Relaxed structures: P63mc CdSe(0001)A on Fm-3m Xe(111)

4 cells of CdSe(0001)A on 4 of Xe(111), with [1-210] along [10-1]; the film is strained by +0.0% and +0.0% in the plane and +0.1% along its normal. The learned potential PET-MAD placed the film on the substrate, for up to three pairs of terminations. DFT then relaxed up to 6 Å on each side of the interface, with the rest of the substrate held and the rest of the film rigid, and the same atoms of each slab alone.

The interface (28 Cd, 28 Se and 24 Xe atoms), relaxed in r2SCAN+rVV10:
80
Lattice="8.6563 0 0 -4.3282 7.4966 0 0 0 57.6" pbc="T T F"
Xe 2.156 1.24 6.784
Xe 6.484 1.24 6.784
Xe -0.009 4.989 6.784
Xe 4.32 4.989 6.784
Xe -0.012 2.498 10.398
Xe 4.316 2.498 10.398
Xe -2.176 6.246 10.398
Xe 2.152 6.246 10.398
Xe 0 0 14.008
Xe 4.328 0 14.008
Xe -2.164 3.748 14.008
Xe 2.164 3.748 14.008
Xe 2.164 1.249 17.542
Xe 6.492 1.249 17.542
Xe 0 4.998 17.542
Xe 4.328 4.998 17.542
Xe -0.043 2.497 21.14
Xe 4.295 2.476 21.139
Xe -2.219 6.25 21.143
Xe 2.12 6.219 21.148
Xe 6.436 3.732 24.733
Xe 2.118 3.722 24.759
Xe -0.047 7.47 24.766
Xe 4.273 7.478 24.761
Cd 6.409 1.425 28.225
Se 0.143 2.355 28.243
Se 4.026 2.365 28.244
Cd -0.246 4.889 28.226
Cd 4.396 4.899 28.227
Se -2.251 6.485 28.246
Se 2.075 6.238 28.283
Cd -0.033 2.453 30.88
Cd 4.203 2.455 30.882
Cd -2.243 6.281 30.884
Cd 2.084 6.229 30.962
Se 6.41 1.254 31.795
Se -0.099 4.969 31.795
Se 4.265 4.97 31.796
Se 2.084 1.232 31.858
Cd 2.074 1.23 34.457
Cd 6.402 1.23 34.457
Cd -0.09 4.979 34.457
Cd 4.238 4.979 34.457
Se -0.09 2.48 35.329
Se 4.238 2.48 35.329
Se -2.254 6.228 35.329
Se 2.074 6.228 35.329
Cd -0.09 2.48 37.984
Cd 4.238 2.48 37.984
Cd -2.254 6.228 37.984
Cd 2.074 6.228 37.984
Se 2.074 1.23 38.857
Se 6.402 1.23 38.857
Se -0.09 4.979 38.857
Se 4.238 4.979 38.857
Cd 2.074 1.23 41.512
Cd 6.402 1.23 41.512
Cd -0.09 4.979 41.512
Cd 4.238 4.979 41.512
Se -0.09 2.48 42.385
Se 4.238 2.48 42.385
Se -2.254 6.228 42.385
Se 2.074 6.228 42.385
Cd -0.09 2.48 45.04
Cd 4.238 2.48 45.04
Cd -2.254 6.228 45.04
Cd 2.074 6.228 45.04
Se -0.063 4.976 45.827
Se 4.229 4.985 45.818
Se 6.385 1.21 45.921
Se 2.083 1.234 46.105
Cd 3.933 5.033 48.413
Cd 0.008 5.071 48.451
Cd 6.295 0.982 48.608
Cd 2.142 1.483 48.793
Se -2.332 6.203 49.307
Se -0.313 2.497 49.6
Se 4.427 2.647 49.622
Se 1.977 6.157 49.628
Cd -2.204 3.915 50.803

The strained slab of P63mc CdSe(0001)A alone (28 Cd and 28 Se atoms), relaxed in r2SCAN+rVV10:
56
Lattice="8.6563 0 0 -4.3282 7.4966 0 0 0 35.84" pbc="T T F"
Se 0.135 2.349 6.638
Se 4.012 2.363 6.64
Se -2.264 6.48 6.642
Cd 6.398 1.424 6.651
Cd -0.258 4.885 6.652
Cd 4.385 4.894 6.655
Se 2.063 6.235 6.677
Cd -0.039 2.447 9.275
Cd 4.193 2.45 9.278
Cd -2.252 6.276 9.28
Cd 2.075 6.227 9.359
Se 6.402 1.252 10.19
Se -0.108 4.964 10.19
Se 4.256 4.966 10.191
Se 2.075 1.226 10.252
Cd 2.074 1.225 12.851
Cd 6.402 1.225 12.851
Cd -0.09 4.973 12.851
Cd 4.238 4.973 12.851
Se -0.09 2.474 13.723
Se 4.238 2.474 13.723
Se -2.254 6.223 13.723
Se 2.074 6.223 13.723
Cd -0.09 2.474 16.378
Cd 4.238 2.474 16.378
Cd -2.254 6.223 16.378
Cd 2.074 6.223 16.378
Se 2.074 1.225 17.251
Se 6.402 1.225 17.251
Se -0.09 4.973 17.251
Se 4.238 4.973 17.251
Cd 2.074 1.225 19.906
Cd 6.402 1.225 19.906
Cd -0.09 4.973 19.906
Cd 4.238 4.973 19.906
Se -0.09 2.474 20.779
Se 4.238 2.474 20.779
Se -2.254 6.223 20.779
Se 2.074 6.223 20.779
Cd -0.09 2.474 23.434
Cd 4.238 2.474 23.434
Cd -2.254 6.223 23.434
Cd 2.074 6.223 23.434
Se -0.063 4.97 24.221
Se 4.229 4.98 24.212
Se 6.385 1.205 24.315
Se 2.084 1.229 24.498
Cd 3.933 5.028 26.807
Cd 0.009 5.066 26.845
Cd 6.295 0.977 27.002
Cd 2.142 1.478 27.187
Se -2.332 6.198 27.701
Se -0.313 2.492 27.994
Se 4.428 2.642 28.016
Se 1.978 6.152 28.022
Cd -2.203 3.91 29.197

The interface (28 Cd, 28 Se and 24 Xe atoms), relaxed in r2SCAN+rVV10:
80
Lattice="8.6563 0 0 -4.3282 7.4966 0 0 0 60.48" pbc="T T F"
Xe 2.156 1.24 7.734
Xe 6.484 1.24 7.734
Xe -0.009 4.989 7.734
Xe 4.32 4.989 7.734
Xe -0.012 2.498 11.347
Xe 4.316 2.498 11.347
Xe -2.176 6.246 11.347
Xe 2.152 6.246 11.347
Xe 0 0 14.957
Xe 4.328 0 14.957
Xe -2.164 3.748 14.957
Xe 2.164 3.748 14.957
Xe 2.164 1.249 18.491
Xe 6.492 1.249 18.491
Xe 0 4.998 18.491
Xe 4.328 4.998 18.491
Xe -2.157 6.19 21.99
Xe 2.171 6.219 22.016
Xe 0.028 2.483 22.196
Xe 4.34 2.486 22.172
Xe 4.384 7.224 25.539
Xe -0.061 7.255 25.535
Xe 6.503 3.521 25.953
Xe 2.165 3.547 27.316
Se 6.492 0.407 28.744
Cd 6.495 2.655 30.295
Cd 0.217 6.784 30.295
Cd 4.11 6.787 30.295
Se -2.168 5.409 30.908
Cd 2.174 2.92 31.358
Se -0.009 1.659 31.535
Se 4.35 1.651 31.546
Se 2.163 5.439 31.548
Cd -2.171 5.411 33.747
Cd -0.028 1.65 34.152
Cd 4.344 1.65 34.162
Cd 2.159 5.436 34.164
Se 2.16 2.911 34.936
Se 6.488 2.911 34.936
Se -0.004 6.66 34.936
Se 4.324 6.66 34.936
Cd 2.16 2.911 37.591
Cd 6.488 2.911 37.591
Cd -0.004 6.66 37.591
Cd 4.324 6.66 37.591
Se -0.004 1.662 38.464
Se 4.324 1.662 38.464
Se -2.168 5.41 38.464
Se 2.16 5.41 38.464
Cd -0.004 1.662 41.119
Cd 4.324 1.662 41.119
Cd -2.168 5.41 41.119
Cd 2.16 5.41 41.119
Se 2.16 2.911 41.992
Se 6.488 2.911 41.992
Se -0.004 6.66 41.992
Se 4.324 6.66 41.992
Cd 2.16 2.911 44.647
Cd 6.488 2.911 44.647
Cd -0.004 6.66 44.647
Cd 4.324 6.66 44.647
Se -0.004 1.662 45.519
Se 4.324 1.662 45.519
Se -2.168 5.41 45.519
Se 2.16 5.41 45.519
Cd -0.002 1.668 48.169
Cd 4.323 1.67 48.169
Cd -2.17 5.415 48.175
Cd 2.159 5.414 48.168
Se 2.16 2.917 48.989
Se 6.488 2.917 49.063
Se -0.007 6.665 49.059
Se 4.323 6.664 49.06
Cd 2.163 2.917 51.646
Cd 6.488 2.413 51.658
Cd 0.436 6.916 51.651
Cd 3.888 6.916 51.656
Se 0.055 1.7 52.731
Se 4.268 1.697 52.732
Se 2.16 5.349 52.736

The strained slab of P63mc CdSe(0001)A alone (28 Cd and 28 Se atoms), relaxed in r2SCAN+rVV10:
56
Lattice="8.6563 0 0 -4.3282 7.4966 0 0 0 38.4" pbc="T T F"
Se 6.491 0.41 7.191
Cd 6.494 2.648 8.76
Cd 0.223 6.787 8.759
Cd 4.102 6.79 8.757
Se -2.169 5.41 9.38
Cd 2.174 2.913 9.878
Se 4.353 1.646 10.014
Se -0.013 1.655 10.003
Se 2.162 5.434 10.009
Cd -2.171 5.406 12.205
Cd -0.03 1.643 12.621
Cd 4.347 1.643 12.631
Cd 2.159 5.434 12.626
Se 2.161 2.905 13.4
Se 6.489 2.905 13.4
Se -0.003 6.654 13.4
Se 4.325 6.654 13.4
Cd 2.161 2.905 16.055
Cd 6.489 2.905 16.055
Cd -0.003 6.654 16.055
Cd 4.325 6.654 16.055
Se -0.003 1.656 16.928
Se 4.325 1.656 16.928
Se -2.168 5.404 16.928
Se 2.161 5.404 16.928
Cd -0.003 1.656 19.583
Cd 4.325 1.656 19.583
Cd -2.168 5.404 19.583
Cd 2.161 5.404 19.583
Se 2.161 2.905 20.455
Se 6.489 2.905 20.455
Se -0.003 6.654 20.455
Se 4.325 6.654 20.455
Cd 2.161 2.905 23.11
Cd 6.489 2.905 23.11
Cd -0.003 6.654 23.11
Cd 4.325 6.654 23.11
Se -0.003 1.656 23.983
Se 4.325 1.656 23.983
Se -2.168 5.404 23.983
Se 2.161 5.404 23.983
Cd -0.001 1.662 26.632
Cd 4.323 1.664 26.632
Cd -2.169 5.409 26.638
Cd 2.16 5.408 26.632
Se 2.16 2.911 27.452
Se 6.489 2.911 27.526
Se -0.006 6.659 27.523
Se 4.323 6.658 27.524
Cd 6.488 2.407 30.121
Cd 2.164 2.911 30.11
Cd 0.436 6.91 30.115
Cd 3.889 6.91 30.12
Se 0.056 1.694 31.194
Se 4.268 1.691 31.196
Se 2.16 5.343 31.199
